Relaxed crystal structures

LiNpO4 (Cmmm), relaxed in r2SCAN+rVV10:
{"group": "Cmmm", "cell": {"a": 6.42, "b": 6.425, "c": 3.451}, "sites": [["Li", "2a", 0, 0, 0], ["Np", "2c", 0.5, 0, 0.5], ["O", "4g", 0.3078, 0, 0], ["O", "4j", 0, 0.2165, 0.5]]}

LiNpO4 (P21/c), relaxed in r2SCAN+rVV10:
{"group": "P2_1/c", "cell": {"a": 6.1, "b": 5.064, "c": 6, "beta": 124.2}, "sites": [["Np", "2a", 0, 0, 0], ["Li", "2b", 0.5, 0, 0], ["O", "4e", 0.3128, 0.179, 0.1942], ["O", "4e", 0.8457, 0.1874, 0.1701]]}

NiPtO4 (P2/m), relaxed in r2SCAN+rVV10:
{"group": "P2/m", "cell": {"a": 5.112, "b": 2.952, "c": 4.204, "beta": 90.46}, "sites": [["Ni", "1a", 0, 0, 0], ["Pt", "1e", 0.5, 0.5, 0], ["O", "2m", 0.3152, 0, 0.229], ["O", "2n", 0.8504, 0.5, 0.2186]]}

NiPtO4 (P2/c), relaxed in r2SCAN+rVV10:
{"group": "P2/c", "cell": {"a": 4.21, "b": 5.904, "c": 5.121, "beta": 89.56}, "sites": [["Ni", "2e", 0, 0.1218, 0.25], ["Pt", "2e", 0, 0.6322, 0.25], ["O", "4g", 0.2203, 0.1103, 0.5752], ["O", "4g", 0.2254, 0.6365, 0.5909]]}

NiPdO4 (P2/c), relaxed in r2SCAN+rVV10:
{"group": "P2/c", "cell": {"a": 4.265, "b": 5.834, "c": 5.036, "beta": 89.45}, "sites": [["Ni", "2e", 0, 0.1215, 0.25], ["Pd", "2e", 0, 0.6299, 0.25], ["O", "4g", 0.2209, 0.1112, 0.5741], ["O", "4g", 0.2274, 0.6379, 0.5911]]}

NiPdO4 (P2/c), relaxed in r2SCAN:
{"group": "P2/c", "cell": {"a": 4.526, "b": 5.842, "c": 5.043, "beta": 89.35}, "sites": [["Ni", "2e", 0, 0.1214, 0.25], ["Pd", "2e", 0, 0.6299, 0.25], ["O", "4g", 0.2084, 0.1111, 0.5736], ["O", "4g", 0.2142, 0.6379, 0.5909]]}

NiPdO4 (P21/c), relaxed in r2SCAN+rVV10:
{"group": "P2_1/c", "cell": {"a": 5.918, "b": 4.427, "c": 5.223, "beta": 124.62}, "sites": [["Ni", "2a", 0, 0, 0], ["Pd", "2b", 0.5, 0, 0], ["O", "4e", 0.3576, 0.1343, 0.2415], ["O", "4e", 0.8827, 0.1591, 0.2402]]}

NiPdO4 (P2/c), relaxed in r2SCAN+rVV10:
{"group": "P2/c", "cell": {"a": 4.626, "b": 5.833, "c": 5.034, "beta": 111.27}, "sites": [["Ni", "2e", 0, 0.1213, 0.25], ["Pd", "2e", 0, 0.63, 0.25], ["O", "4g", 0.2185, 0.111, 0.9975], ["O", "4g", 0.225, 0.638, 0.9816]]}

NiPdO4 (P21/c), relaxed in r2SCAN+rVV10:
{"group": "P2_1/c", "cell": {"a": 5.854, "b": 4.265, "c": 9.449, "beta": 89.89}, "sites": [["Ni", "4e", 0.3789, 1.0141, 0.1325], ["Pd", "4e", 0.8699, 1.0132, 0.1335], ["O", "4e", 0.1372, 0.7709, 0.1958], ["O", "4e", 0.6118, 0.7574, 0.2021], ["O", "4e", 0.1379, 0.2366, 0.0454], ["O", "4e", 0.6117, 0.2241, 0.037]]}
